Relaxed structures from a DFT study of interstitial Na at the coherent twin boundary on (111) in BAs (F-43m)

They can include metastable forms and reference structures, such as a clean host or a free molecule. Learned potentials proposed many of the starting structures, and made any amorphous part.

A guest at one site (As144B144Na, charge +1), relaxed in r2SCAN:
289
Lattice="10.1496 -5.8599 0 0 11.7198 0 0 0 33.1905" pbc="T T T"
As 5.074 -2.93 2.055
As 8.458 -2.93 2.055
As 0 0 2.054
As 3.383 0 2.054
As 6.766 0 2.054
As 1.691 2.93 2.054
As 5.074 2.93 2.054
As 8.458 2.93 2.055
As 0 5.859 2.055
As 3.383 5.859 2.054
As 6.766 5.859 2.055
As 1.691 8.79 2.055
B 6.766 -3.907 2.742
B 1.691 -0.977 2.742
B 5.075 -0.977 2.742
B 8.458 -0.977 2.742
B 0 1.953 2.742
B 3.383 1.953 2.742
B 6.766 1.953 2.742
B 1.691 4.883 2.742
B 5.075 4.883 2.742
B 8.458 4.883 2.742
B 0 7.813 2.742
B 3.383 7.813 2.742
As 6.766 -3.907 4.811
As 1.691 -0.977 4.811
As 5.074 -0.977 4.811
As 8.458 -0.977 4.811
As 0 1.953 4.811
As 3.383 1.953 4.811
As 6.766 1.953 4.811
As 1.691 4.883 4.811
As 5.074 4.883 4.811
As 8.458 4.883 4.811
As 0 7.813 4.811
As 3.383 7.813 4.811
B 8.458 -4.884 5.498
B 3.383 -1.953 5.498
B 6.766 -1.953 5.498
B 1.691 0.976 5.498
B 5.075 0.976 5.498
B 8.458 0.976 5.498
B 0 3.906 5.498
B 3.383 3.906 5.498
B 6.766 3.906 5.498
B 1.691 6.836 5.498
B 5.075 6.836 5.498
B 0 9.766 5.498
As 8.458 -4.884 7.566
As 3.383 -1.953 7.566
As 6.766 -1.954 7.566
As 1.691 0.976 7.566
As 5.074 0.976 7.566
As 8.458 0.976 7.566
As 0 3.906 7.566
As 3.383 3.906 7.566
As 6.766 3.906 7.566
As 1.691 6.836 7.566
As 5.074 6.836 7.566
As -0.001 9.766 7.566
B 5.075 -2.93 8.255
B 8.458 -2.93 8.255
B 0 0 8.256
B 3.383 0 8.255
B 6.766 0 8.256
B 1.692 2.93 8.255
B 5.074 2.93 8.255
B 8.458 2.929 8.255
B 0 5.86 8.255
B 3.383 5.86 8.256
B 6.766 5.86 8.255
B 1.691 8.79 8.255
As 5.075 -2.93 10.345
As 8.458 -2.931 10.345
As -0.001 0 10.347
As 3.383 0 10.346
As 6.767 0 10.347
As 1.692 2.929 10.346
As 5.074 2.929 10.346
As 8.457 2.929 10.345
As 0 5.859 10.345
As 3.383 5.86 10.347
As 6.766 5.859 10.345
As 1.691 8.79 10.345
B 3.383 -1.953 11.039
B 6.767 -1.954 11.039
B 1.691 0.976 11.041
B 5.074 0.976 11.041
B 8.459 0.976 11.039
B 0 3.906 11.039
B 3.383 3.906 11.041
B 6.765 3.906 11.039
B 10.148 3.906 11.039
B 1.691 6.838 11.039
B 5.074 6.838 11.039
B 8.456 6.836 11.039
As 3.383 -1.952 13.104
As 6.769 -1.955 13.104
As 1.69 0.976 13.107
As 5.076 0.976 13.107
As 8.461 0.975 13.104
As 0.001 3.906 13.104
As 3.383 3.908 13.107
As 6.765 3.906 13.104
As 10.147 3.905 13.104
As 1.691 6.84 13.104
As 5.075 6.84 13.104
As 8.455 6.835 13.104
B 6.766 -3.907 13.797
B 10.145 -3.909 13.791
B 5.078 -0.979 13.791
B 8.461 -0.979 13.793
B 3.383 1.953 13.797
B 6.77 1.951 13.791
B 1.691 4.887 13.791
B 5.075 4.887 13.791
B 8.455 4.881 13.793
B 0 7.813 13.797
B 3.383 7.816 13.793
B 1.688 10.74 13.791
As 6.766 -3.907 15.868
As 10.139 -3.911 15.858
As 5.083 -0.984 15.858
As 8.464 -0.98 15.862
As 6.777 1.949 15.858
As 3.383 1.953 15.869
As 1.69 4.894 15.858
As 5.076 4.894 15.858
As 8.452 4.879 15.862
As 0 7.813 15.868
As 3.383 7.82 15.862
As 1.683 10.736 15.858
B 3.383 -0.015 16.528
B 6.775 -0.006 16.55
B 1.679 2.937 16.528
B 5.087 2.937 16.528
B 3.383 5.87 16.55
B 10.14 5.854 16.55
B 8.455 -2.931 16.563
B 10.148 0.002 16.563
B 8.46 2.929 16.563
B 6.767 5.862 16.563
B 1.69 8.788 16.563
B 5.076 8.788 16.563
As 5.084 -2.935 18.639
As 8.449 -2.935 18.639
As 3.383 -0.086 18.58
As 6.818 -0.03 18.619
As 8.466 2.924 18.639
As 1.617 2.973 18.58
As 5.149 2.972 18.58
As 10.098 5.83 18.619
As 0 5.87 18.639
As 3.383 5.919 18.619
As 6.766 5.87 18.639
As 1.683 8.785 18.639
B 6.769 -1.966 19.34
B 10.117 -1.935 19.339
B 1.596 0.921 19.298
B 5.17 0.921 19.298
B 8.47 0.979 19.34
B 6.799 3.925 19.339
B 10.146 3.894 19.34
B 3.383 4.017 19.298
B 1.683 6.845 19.34
B 5.083 6.845 19.34
B 8.446 6.839 19.34
B 3.383 9.729 19.339
Na 3.383 1.953 20.034
As 3.383 -1.954 21.416
As 6.777 -1.964 21.417
As 8.472 0.972 21.417
As -0.001 3.907 21.416
As 6.767 3.907 21.416
As 10.138 3.896 21.417
As 8.443 6.832 21.417
As 1.688 6.851 21.417
As 5.078 6.851 21.417
As 1.615 0.932 21.478
As 5.151 0.932 21.478
As 3.383 3.995 21.478
B 6.766 -3.907 22.113
B 10.114 -3.901 22.13
B 5.087 -1.01 22.13
B 8.46 -0.978 22.113
B 6.801 1.958 22.13
B 1.669 4.91 22.13
B 5.097 4.91 22.13
B 8.455 4.881 22.113
B 0 7.813 22.113
B 3.383 7.816 22.113
B 1.678 10.71 22.13
B 3.383 1.953 22.227
As 6.766 -3.907 24.187
As 10.14 -3.904 24.198
As 5.077 -0.987 24.198
As 8.458 -0.977 24.186
As 3.383 1.953 24.248
As 6.776 1.955 24.198
As 1.684 4.89 24.198
As 5.082 4.89 24.198
As 8.458 4.883 24.186
As 0 7.813 24.187
As 3.383 7.813 24.186
As 1.689 10.733 24.198
B 8.452 -2.927 24.883
B 3.383 -0.013 24.891
B 6.768 -0.002 24.88
B 10.144 0.003 24.883
B 1.68 2.936 24.891
B 5.086 2.936 24.891
B 8.463 2.933 24.883
B 3.383 5.862 24.88
B 6.771 5.863 24.884
B 10.147 5.858 24.88
B 1.691 8.783 24.883
B 5.075 8.783 24.883
As 8.455 -2.929 26.974
As -0.001 -0.001 26.973
As 3.383 -0.006 26.98
As 6.766 -0.001 26.973
As 10.146 0.001 26.975
As 1.686 2.933 26.98
As 5.079 2.932 26.98
As 8.461 2.931 26.974
As 3.383 5.86 26.973
As 6.769 5.861 26.975
As 1.691 8.786 26.975
As 5.074 8.786 26.975
B 6.766 -3.907 27.668
B 10.146 -3.907 27.667
B 5.076 -0.98 27.667
B 8.457 -0.976 27.667
B 3.383 1.953 27.664
B 6.77 1.953 27.667
B 1.69 4.886 27.667
B 5.076 4.886 27.667
B 8.459 4.884 27.667
B 0 7.813 27.668
B 3.383 7.812 27.667
B 1.69 10.74 27.667
As 6.766 -3.907 29.734
As 10.148 -3.907 29.733
As 5.075 -0.978 29.733
As 8.457 -0.977 29.733
As 3.383 1.953 29.732
As 6.767 1.953 29.733
As 1.691 4.884 29.733
As 5.075 4.884 29.733
As 8.458 4.883 29.733
As 0 7.813 29.734
As 3.383 7.812 29.733
As 1.69 10.742 29.733
B 8.457 -4.884 30.42
B 3.383 -1.954 30.419
B 6.767 -1.954 30.42
B 1.691 0.976 30.418
B 5.075 0.976 30.418
B 8.458 0.976 30.42
B 0 3.906 30.419
B 3.383 3.907 30.418
B 6.766 3.906 30.419
B 1.691 6.837 30.42
B 5.075 6.837 30.42
B -0.001 9.766 30.42
As 8.457 -4.884 32.489
As 3.383 -1.954 32.488
As 6.766 -1.954 32.489
As 1.691 0.976 32.488
As 5.074 0.976 32.488
As 8.458 0.976 32.489
As 0 3.906 32.488
As 3.383 3.906 32.488
As 6.766 3.906 32.488
As 1.691 6.836 32.489
As 5.074 6.836 32.489
As -0.001 9.766 32.489
B 5.075 -2.93 33.176
B 8.458 -2.93 33.176
B 0 0 33.176
B 3.383 0 33.175
B 6.766 0 33.176
B 1.691 2.93 33.175
B 5.075 2.93 33.175
B 8.458 2.93 33.176
B 0 5.86 33.176
B 3.383 5.86 33.176
B 6.766 5.86 33.176
B 1.691 8.79 33.176

A guest at one site (As144B144Na, charge +1), relaxed in r2SCAN:
289
Lattice="10.1496 -5.8599 0 0 11.7198 0 0 0 33.1905" pbc="T T T"
As 8.453 -2.93 2.038
As 3.38 -0.002 2.04
As 6.762 -0.001 2.037
As 10.144 0 2.038
As 1.688 2.929 2.04
As 5.072 2.929 2.04
As 8.456 2.93 2.038
As 3.38 5.857 2.037
As 6.765 5.859 2.038
As 10.147 5.859 2.037
As 1.688 8.786 2.038
As 5.071 8.786 2.038
B 10.144 -3.907 2.727
B 5.072 -0.98 2.727
B 8.452 -0.976 2.727
B 3.38 1.952 2.73
B 6.765 1.953 2.727
B 10.146 1.952 2.73
B 1.687 4.883 2.727
B 5.073 4.883 2.727
B 8.458 4.884 2.727
B 3.38 7.808 2.727
B 6.763 7.812 2.73
B 1.688 10.74 2.727
As 10.139 -3.905 4.796
As 5.072 -0.986 4.796
As 8.448 -0.975 4.796
As 3.379 1.952 4.802
As 6.769 1.954 4.796
As 10.146 1.952 4.801
As 1.682 4.886 4.796
As 5.077 4.886 4.796
As 8.46 4.885 4.796
As 3.379 7.804 4.796
As 6.763 7.811 4.801
As 1.687 10.734 4.796
B 6.762 -1.957 5.495
B 10.137 -1.95 5.482
B 1.682 0.972 5.475
B 5.077 0.972 5.475
B 8.456 0.976 5.495
B 3.38 3.912 5.475
B 6.772 3.91 5.482
B 10.146 3.903 5.495
B 1.686 6.835 5.495
B 5.073 6.835 5.495
B 8.453 6.836 5.495
B 3.379 9.754 5.482
As 10.104 -1.932 7.549
As 1.64 0.947 7.535
As 5.118 0.947 7.535
As 6.803 3.928 7.549
As 3.379 3.959 7.535
As 3.379 9.717 7.549
As 6.76 -1.962 7.568
As 8.458 0.98 7.568
As 10.148 3.898 7.568
As 1.681 6.836 7.568
As 5.077 6.836 7.568
As 8.449 6.84 7.568
B 3.379 -0.094 8.236
B 1.609 2.974 8.236
B 5.149 2.973 8.236
B 8.444 -2.932 8.268
B 6.784 -0.015 8.268
B 10.14 0.006 8.268
B 8.464 2.928 8.268
B 10.124 5.845 8.268
B 3.379 5.883 8.268
B 6.767 5.866 8.268
B 1.683 8.779 8.268
B 5.075 8.779 8.268
Na 3.379 1.951 9.229
As 8.434 -2.928 10.366
As 3.379 -0.129 10.424
As 6.77 -0.006 10.363
As 10.133 0.013 10.366
As 8.474 2.931 10.366
As 1.577 2.992 10.424
As 5.181 2.991 10.424
As 3.379 5.867 10.363
As 6.775 5.873 10.366
As 10.138 5.854 10.363
As 1.681 8.769 10.366
As 5.078 8.769 10.366
B 8.458 -4.876 11.068
B 6.752 -1.957 11.068
B 10.075 -1.915 11.101
B 1.67 0.965 11.073
B 5.088 0.964 11.073
B 8.45 0.984 11.068
B 3.379 3.925 11.073
B 6.832 3.945 11.101
B 1.681 6.826 11.068
B 5.077 6.826 11.068
B 3.379 9.683 11.101
B 0.006 9.763 11.068
As 8.455 -4.882 13.138
As 6.76 -1.956 13.138
As 1.685 0.973 13.142
As 5.074 0.973 13.142
As 8.454 0.978 13.138
As 3.379 3.908 13.142
As 10.149 3.904 13.138
As 1.686 6.833 13.138
As 5.073 6.833 13.138
As 10.129 -1.945 13.16
As 6.779 3.914 13.16
As 3.379 9.745 13.16
B 10.142 -3.906 13.829
B 5.071 -0.983 13.829
B 8.443 -0.972 13.838
B 3.379 1.952 13.822
B 6.766 1.954 13.829
B 10.146 1.951 13.827
B 1.684 4.883 13.829
B 5.075 4.884 13.829
B 8.466 4.888 13.838
B 3.379 7.798 13.838
B 6.763 7.811 13.827
B 1.688 10.737 13.829
As 10.146 -3.907 15.901
As 5.071 -0.979 15.901
As 8.45 -0.975 15.905
As 3.38 1.952 15.896
As 6.764 1.953 15.901
As 10.146 1.952 15.899
As 1.687 4.882 15.901
As 5.072 4.882 15.901
As 8.46 4.885 15.905
As 3.38 7.806 15.905
As 6.763 7.812 15.899
As 1.689 10.741 15.901
B 8.453 -2.931 16.588
B -0.001 0 16.591
B 3.38 -0.001 16.586
B 6.76 0 16.591
B 10.145 -0.001 16.588
B 1.688 2.928 16.586
B 5.071 2.928 16.586
B 8.456 2.929 16.587
B 3.38 5.855 16.591
B 6.764 5.859 16.587
B 1.688 8.787 16.588
B 5.071 8.787 16.588
As 8.455 -2.931 18.658
As 3.38 -0.001 18.658
As 6.762 0 18.66
As 10.146 -0.001 18.658
As 1.689 2.929 18.658
As 5.072 2.929 18.658
As 8.455 2.929 18.658
As 3.38 5.857 18.66
As 6.764 5.859 18.658
As 10.148 5.86 18.66
As 1.689 8.788 18.658
As 5.072 8.788 18.658
B 6.763 -1.954 19.346
B 10.147 -1.955 19.345
B 1.689 0.976 19.346
B 5.071 0.976 19.346
B 8.455 0.976 19.346
B 3.38 3.905 19.346
B 6.763 3.905 19.345
B 10.147 3.905 19.346
B 1.688 6.835 19.346
B 5.072 6.835 19.346
B 8.455 6.836 19.346
B 3.38 9.765 19.345
As 6.764 -1.954 21.416
As 10.147 -1.954 21.415
As 1.69 0.976 21.416
As 5.072 0.976 21.416
As 8.456 0.976 21.416
As 3.381 3.905 21.416
As 6.764 3.906 21.415
As 10.147 3.906 21.416
As 1.689 6.836 21.416
As 5.072 6.836 21.416
As 8.456 6.836 21.416
As 3.381 9.766 21.415
B 10.147 -3.907 22.103
B 5.072 -0.978 22.103
B 8.455 -0.978 22.103
B 3.381 1.952 22.104
B 6.764 1.952 22.103
B 10.147 1.952 22.103
B 1.689 4.882 22.103
B 5.072 4.882 22.103
B 8.455 4.882 22.103
B 3.381 7.812 22.103
B 6.764 7.812 22.103
B 1.689 10.742 22.103
As 10.148 -3.907 24.172
As 5.073 -0.977 24.172
As 8.456 -0.977 24.172
As 3.381 1.953 24.172
As 6.764 1.953 24.172
As 10.148 1.953 24.172
As 1.689 4.883 24.172
As 5.073 4.883 24.172
As 8.456 4.883 24.172
As 3.381 7.813 24.172
As 6.764 7.813 24.172
As 1.69 10.742 24.172
B 8.456 -2.931 24.861
B 3.381 -0.001 24.861
B 6.764 -0.001 24.861
B 10.147 -0.001 24.861
B 1.689 2.929 24.861
B 5.073 2.929 24.861
B 8.456 2.929 24.861
B 3.381 5.859 24.861
B 6.764 5.859 24.861
B 10.147 5.859 24.861
B 1.689 8.789 24.861
B 5.073 8.789 24.861
As 8.456 -2.931 26.952
As 3.381 -0.001 26.952
As 6.764 -0.001 26.952
As 10.147 -0.001 26.952
As 1.689 2.929 26.952
As 5.072 2.929 26.952
As 8.456 2.929 26.952
As 3.381 5.859 26.952
As 6.764 5.859 26.952
As 10.147 5.859 26.952
As 1.689 8.789 26.952
As 5.072 8.789 26.952
B 10.148 -3.907 27.646
B 5.073 -0.977 27.646
B 8.456 -0.977 27.646
B 3.381 1.953 27.646
B 6.764 1.953 27.646
B 10.147 1.953 27.646
B 1.689 4.883 27.646
B 5.073 4.883 27.646
B 8.456 4.883 27.646
B 3.381 7.813 27.646
B 6.764 7.813 27.646
B 1.689 10.743 27.646
As 10.147 -3.907 29.712
As 5.072 -0.978 29.712
As 8.456 -0.978 29.712
As 3.381 1.952 29.712
As 6.764 1.952 29.712
As 10.147 1.952 29.712
As 1.689 4.882 29.712
As 5.072 4.882 29.712
As 8.456 4.882 29.712
As 3.381 7.812 29.712
As 6.764 7.812 29.712
As 1.689 10.742 29.712
B 6.764 -1.954 30.401
B 10.147 -1.954 30.401
B 1.69 0.976 30.401
B 5.072 0.976 30.4
B 8.456 0.976 30.4
B 3.381 3.905 30.4
B 6.764 3.906 30.401
B 10.147 3.906 30.4
B 1.689 6.836 30.401
B 5.073 6.836 30.4
B 8.456 6.836 30.4
B 3.381 9.766 30.401
As 6.763 -1.954 32.47
As 10.147 -1.954 32.471
As 1.689 0.976 32.47
As 5.072 0.976 32.47
As 8.455 0.976 32.47
As 3.38 3.905 32.47
As 6.764 3.906 32.471
As 10.147 3.906 32.47
As 1.689 6.835 32.47
As 5.072 6.835 32.47
As 8.455 6.836 32.47
As 3.38 9.765 32.471
B 8.455 -2.931 33.159
B 3.38 -0.001 33.16
B 6.763 -0.001 33.158
B 10.146 -0.001 33.159
B 1.689 2.929 33.16
B 5.072 2.929 33.16
B 8.456 2.929 33.159
B 3.38 5.858 33.158
B 6.764 5.859 33.159
B 10.148 5.859 33.158
B 1.689 8.788 33.159
B 5.072 8.788 33.159

A guest at one site (As144B144Na, charge +1), relaxed in r2SCAN:
289
Lattice="10.1496 -5.8599 0 0 11.7198 0 0 0 33.1905" pbc="T T T"
Na 3.383 1.953 0.677
As 8.443 -2.926 2.059
As 3.383 -0.088 2.121
As -0.001 -0.001 2.059
As 6.767 0 2.059
As 10.139 0.01 2.059
As 8.473 2.934 2.059
As 1.615 2.974 2.121
As 5.151 2.974 2.121
As 3.383 5.86 2.059
As 6.777 5.871 2.059
As 1.688 8.775 2.059
As 5.079 8.775 2.059
B 6.767 -3.906 2.756
B 10.115 -3.912 2.773
B 5.097 -1.004 2.773
B 8.456 -0.975 2.755
B 6.802 1.948 2.773
B 1.679 4.916 2.773
B 5.088 4.917 2.773
B 8.46 4.885 2.755
B 0 7.813 2.756
B 3.383 7.811 2.755
B 1.669 10.715 2.773
B 3.383 1.953 2.87
As 6.766 -3.906 4.831
As 10.14 -3.909 4.843
As 5.082 -0.984 4.842
As 8.458 -0.976 4.83
As 6.776 1.951 4.842
As 1.689 4.893 4.842
As 5.077 4.893 4.843
As 8.458 4.884 4.83
As 0 7.813 4.831
As 3.383 7.813 4.83
As 1.685 10.736 4.843
As 3.383 1.953 4.893
B 6.772 -1.956 5.526
B 10.147 -1.952 5.522
B 1.68 0.97 5.534
B 5.086 0.97 5.534
B 8.464 0.974 5.526
B 3.383 3.92 5.534
B 6.769 3.908 5.522
B 10.144 3.903 5.526
B 1.692 6.843 5.526
B 5.075 6.843 5.526
B 8.453 6.834 5.526
B 3.383 9.764 5.522
As 6.769 -1.955 7.594
As 10.148 -1.953 7.592
As 1.686 0.974 7.6
As 5.08 0.974 7.6
As 8.461 0.975 7.594
As 3.383 3.913 7.6
As 6.767 3.907 7.592
As 10.147 3.905 7.594
As 1.691 6.84 7.594
As 5.075 6.84 7.594
As 8.455 6.835 7.594
As 3.383 9.765 7.592
B 5.076 -2.928 8.282
B 8.459 -2.931 8.282
B 3.383 -0.001 8.281
B 6.771 -0.002 8.285
B 1.69 2.931 8.281
B 5.076 2.931 8.281
B 8.457 2.929 8.282
B 0.002 5.86 8.282
B 3.383 5.865 8.285
B 6.765 5.86 8.282
B 10.145 5.858 8.285
B 1.691 8.791 8.282
As 5.075 -2.929 10.373
As 8.458 -2.93 10.373
As 3.383 0 10.373
As 6.768 -0.001 10.375
As 1.691 2.93 10.373
As 5.075 2.93 10.373
As 8.458 2.93 10.373
As 0.001 5.86 10.373
As 3.383 5.862 10.375
As 6.766 5.86 10.373
As 10.148 5.859 10.375
As 1.691 8.791 10.373
B 8.457 -4.883 11.066
B 3.383 -1.953 11.065
B 6.767 -1.954 11.066
B 1.691 0.976 11.064
B 5.075 0.976 11.064
B 8.459 0.977 11.066
B 0 3.907 11.065
B 3.383 3.907 11.064
B 6.766 3.907 11.065
B 1.691 6.837 11.066
B 5.075 6.837 11.066
B -0.001 9.766 11.066
As 8.458 -4.883 13.132
As 3.383 -1.953 13.131
As 6.767 -1.953 13.132
As 1.692 0.977 13.131
As 5.075 0.977 13.131
As 8.459 0.977 13.132
As 0 3.907 13.131
As 3.383 3.907 13.131
As 6.767 3.907 13.131
As 1.692 6.837 13.132
As 5.075 6.837 13.132
As 0 9.766 13.132
B 6.766 -3.906 13.819
B 1.692 -0.977 13.818
B 5.075 -0.976 13.818
B 8.458 -0.977 13.818
B 0 1.953 13.818
B 3.383 1.953 13.818
B 6.766 1.953 13.818
B 1.692 4.883 13.818
B 5.075 4.883 13.818
B 8.458 4.883 13.818
B 0 7.813 13.819
B 3.383 7.813 13.818
As 6.767 -3.906 15.888
As 1.692 -0.976 15.887
As 5.075 -0.976 15.887
As 8.458 -0.976 15.887
As 0 1.954 15.887
As 3.384 1.954 15.887
As 6.767 1.954 15.887
As 1.692 4.884 15.887
As 5.075 4.884 15.887
As 8.458 4.884 15.887
As 0 7.814 15.888
As 3.384 7.814 15.887
B 5.075 -2.93 16.575
B 8.458 -2.93 16.575
B 0 0 16.575
B 3.383 0 16.575
B 6.766 0 16.575
B 1.692 2.93 16.575
B 5.075 2.93 16.575
B 8.458 2.93 16.575
B 0 5.86 16.575
B 3.383 5.86 16.575
B 6.767 5.86 16.575
B 1.692 8.79 16.575
As 5.075 -2.93 18.644
As 8.458 -2.93 18.644
As 0.001 0 18.644
As 3.384 0 18.644
As 6.767 0 18.644
As 1.692 2.93 18.644
As 5.075 2.93 18.644
As 8.458 2.93 18.644
As 0 5.86 18.644
As 3.384 5.86 18.644
As 6.767 5.86 18.644
As 1.692 8.79 18.644
B 8.458 -4.883 19.331
B 3.383 -1.953 19.332
B 6.767 -1.953 19.331
B 1.692 0.977 19.332
B 5.075 0.977 19.332
B 8.458 0.977 19.331
B 0 3.907 19.331
B 3.383 3.907 19.332
B 6.767 3.907 19.331
B 1.692 6.837 19.331
B 5.075 6.837 19.331
B 0 9.767 19.331
As 8.459 -4.883 21.4
As 3.384 -1.953 21.4
As 6.767 -1.953 21.4
As 1.692 0.977 21.401
As 5.075 0.977 21.401
As 8.458 0.977 21.4
As 0 3.907 21.4
As 3.384 3.907 21.401
As 6.767 3.907 21.4
As 1.692 6.837 21.4
As 5.075 6.837 21.4
As 0.001 9.767 21.4
B 6.767 -3.906 22.088
B 1.692 -0.977 22.089
B 5.075 -0.977 22.089
B 8.458 -0.976 22.088
B 0 1.954 22.089
B 3.384 1.953 22.089
B 6.767 1.954 22.089
B 1.692 4.883 22.089
B 5.075 4.883 22.089
B 8.459 4.884 22.088
B 0 7.813 22.088
B 3.384 7.813 22.088
As 6.767 -3.906 24.155
As 1.693 -0.977 24.156
As 5.075 -0.977 24.156
As 8.458 -0.976 24.155
As 0.001 1.954 24.156
As 3.384 1.954 24.157
As 6.767 1.954 24.156
As 1.692 4.883 24.156
As 5.076 4.883 24.156
As 8.459 4.884 24.155
As 0.001 7.813 24.155
As 3.384 7.813 24.155
B 5.075 -2.931 24.845
B 8.457 -2.929 24.845
B 0.001 0 24.845
B 3.384 0 24.847
B 6.767 0 24.845
B 1.692 2.93 24.847
B 5.075 2.93 24.847
B 8.46 2.931 24.845
B -0.001 5.861 24.845
B 3.384 5.86 24.845
B 6.768 5.861 24.845
B 1.692 8.789 24.845
As 8.456 -2.928 26.935
As 0.001 0.001 26.935
As 3.384 -0.001 26.939
As 6.766 0.001 26.935
As 10.147 0.002 26.935
As 1.691 2.931 26.939
As 5.077 2.931 26.938
As 8.461 2.932 26.935
As 3.384 5.859 26.935
As 6.77 5.862 26.935
As 1.692 8.787 26.935
As 5.075 8.787 26.935
B 6.767 -3.906 27.634
B 10.146 -3.904 27.628
B 5.076 -0.981 27.628
B 8.456 -0.975 27.631
B 3.384 1.953 27.635
B 6.771 1.955 27.628
B 1.689 4.886 27.628
B 5.079 4.886 27.628
B 8.462 4.885 27.631
B 0.001 7.813 27.634
B 3.384 7.81 27.631
B 1.692 10.739 27.628
As 6.767 -3.907 29.702
As 10.14 -3.903 29.692
As 5.077 -0.988 29.692
As 8.453 -0.973 29.696
As 3.384 1.953 29.703
As 6.777 1.957 29.692
As 1.683 4.89 29.692
As 5.084 4.89 29.692
As 8.464 4.887 29.696
As 0 7.813 29.702
As 3.384 7.806 29.696
As 1.69 10.732 29.692
B 8.456 -4.883 30.396
B 6.768 -1.956 30.396
B 10.141 -1.948 30.383
B 1.68 0.969 30.362
B 5.088 0.969 30.362
B 8.461 0.977 30.396
B 3.384 3.921 30.362
B 6.776 3.912 30.383
B 1.691 6.839 30.396
B 5.077 6.839 30.396
B -0.001 9.764 30.396
B 3.384 9.756 30.383
As 1.617 0.933 32.413
As 5.149 0.934 32.413
As 3.383 3.992 32.413
As 8.45 -4.878 32.472
As 6.767 -1.963 32.472
As 10.099 -1.924 32.453
As 8.467 0.982 32.472
As 6.818 3.936 32.453
As 1.683 6.841 32.472
As 5.084 6.841 32.472
As 3.383 9.707 32.453
As 0 9.756 32.472
B 3.384 -0.11 33.131
B 1.596 2.985 33.131
B 5.17 2.985 33.131
B 8.447 -2.933 33.173
B 6.799 -0.019 33.172
B 10.147 0.012 33.173
B 8.47 2.927 33.173
B 10.117 5.841 33.172
B 3.384 5.898 33.172
B 6.77 5.872 33.173
B 1.683 8.781 33.173
B 5.084 8.781 33.173
